Relaxed structures from a DFT study of the reaction O-H* + AlEt3 → O-AlEt2* + C2H6 (first ligand exchange) on amorphous Ta2O5 with 4.7 OH per nm²

They can include metastable forms and reference structures, such as a clean host or a free molecule. Learned potentials proposed many of the starting structures, and made any amorphous part.

A slab (AlC4H21O66Ta24), relaxed in r2SCAN+rVV10 with the first 49 atoms held:
116
Lattice="11.1278 0 0 -0.443 11.4116 0 0 0 30" pbc="T T F"
H 3.724 9.519 6
H 2.882 7.387 6.176
O 2.842 9.295 6.318
O 2.924 6.495 6.567
H 0.595 9.244 6.573
H 1.854 0.684 7.546
O 0.745 9.534 7.479
H 6.773 5.905 7.679
O 9.882 7.999 7.74
O 7.698 6.181 7.752
O 4.599 10.291 7.785
O 2.536 0.328 8.125
O 4.84 5.154 8.054
Ta 2.679 9.712 8.248
Ta 3.183 6.081 8.387
O 7.596 0.341 8.471
O 9.711 10.951 8.577
H 5.228 4.593 8.747
O 1.61 5.16 8.701
O 10.525 2.332 8.774
O 10.202 5.142 8.752
Ta 9.133 6.652 8.841
O 3.209 7.957 8.753
Ta 5.841 0.005 9.033
O 1.934 2.64 8.963
Ta 10.502 9.309 9.037
O 4.866 1.625 9.154
Ta 9.224 1.087 9.33
Ta 0.371 3.85 9.551
O 7.918 2.576 9.663
O 1.227 9.525 9.707
Ta 3.028 1.444 9.814
O 8.508 8.423 9.819
O 3.427 10.754 9.916
O -0.254 7.551 10.129
O 3.652 5.793 10.381
O 8.093 5.995 10.474
O 5.946 4.169 10.618
O 5.814 10.594 10.649
Ta 7.89 4.029 10.814
O 9.86 3.814 10.904
O 9.649 0.663 11.041
O 5.704 8.032 10.97
O 10.435 9.963 11.014
O 1.763 1.004 11.234
O 3.557 2.826 11.165
O 1.224 3.877 11.188
Ta 7.494 7.897 11.373
O 2.809 8.551 11.393
Ta 4.326 4.614 11.556
Ta 0.795 8.415 11.569
Ta 4.361 9.53 11.559
Ta -0.236 11.404 12.234
O -0.044 2.031 12.537
O 1.285 6.789 12.473
O 7.716 9.382 12.487
O 3.761 11.163 12.509
O 8.003 3.525 12.592
Ta 1.949 2.714 12.707
O 10.236 8.077 12.743
O 0.993 9.994 12.714
O 5.375 5.528 12.876
Ta 10.044 3.585 12.981
O 2.923 4.596 12.96
O 9.998 5.426 12.959
O 7.716 6.802 12.982
O 4.866 9.002 13.327
O 3.562 2.244 13.644
O 9.653 11.107 13.695
O 1.583 0.872 13.783
O 0.796 3.908 13.851
Ta 3.421 0.338 14.068
Ta 1.752 5.807 14.084
Ta 9.656 6.969 14.092
Ta 8.175 10.112 14.209
Ta 6.509 5.933 14.318
O 6.589 11.123 14.272
O 3.027 7.165 14.438
O 9.414 3.121 14.729
O 0.143 6.595 14.948
O 2.852 9.996 14.922
O 8.67 8.44 14.969
Ta 4.111 8.584 15.032
O 8.343 5.609 15.114
O 5.719 7.285 15.209
O 6.242 4.291 15.271
O 4.726 0.75 15.464
Ta 7.965 3.654 15.817
O 2.371 5.154 15.833
O 7.304 1.926 16.039
Ta 6.403 0.201 16.096
H 2.007 4.357 16.227
O 7.911 10.655 16.22
O 5.179 9.723 16.351
H 8.194 10.087 16.943
H 3.276 6.974 17.012
O 3.641 7.868 16.954
H 7.566 7.452 17.223
O 8.49 4.02 17.582
H 1.972 10.285 17.638
H 3.427 0.294 17.816
H 6.498 6.189 17.797
O 6.328 0.35 18.001
Al 4.749 8.92 17.97
C 7.111 7.034 18.125
H 8.289 3.509 18.37
C 2.521 10.885 18.369
H 5.319 11.318 18.645
H 7.92 6.622 18.735
C 6.268 8.071 18.872
H 1.785 11.326 19.048
C 3.571 10.039 19.103
H 6.917 8.889 19.222
H 3.054 9.276 19.707
H 5.885 7.63 19.803
H 4.072 10.646 19.873
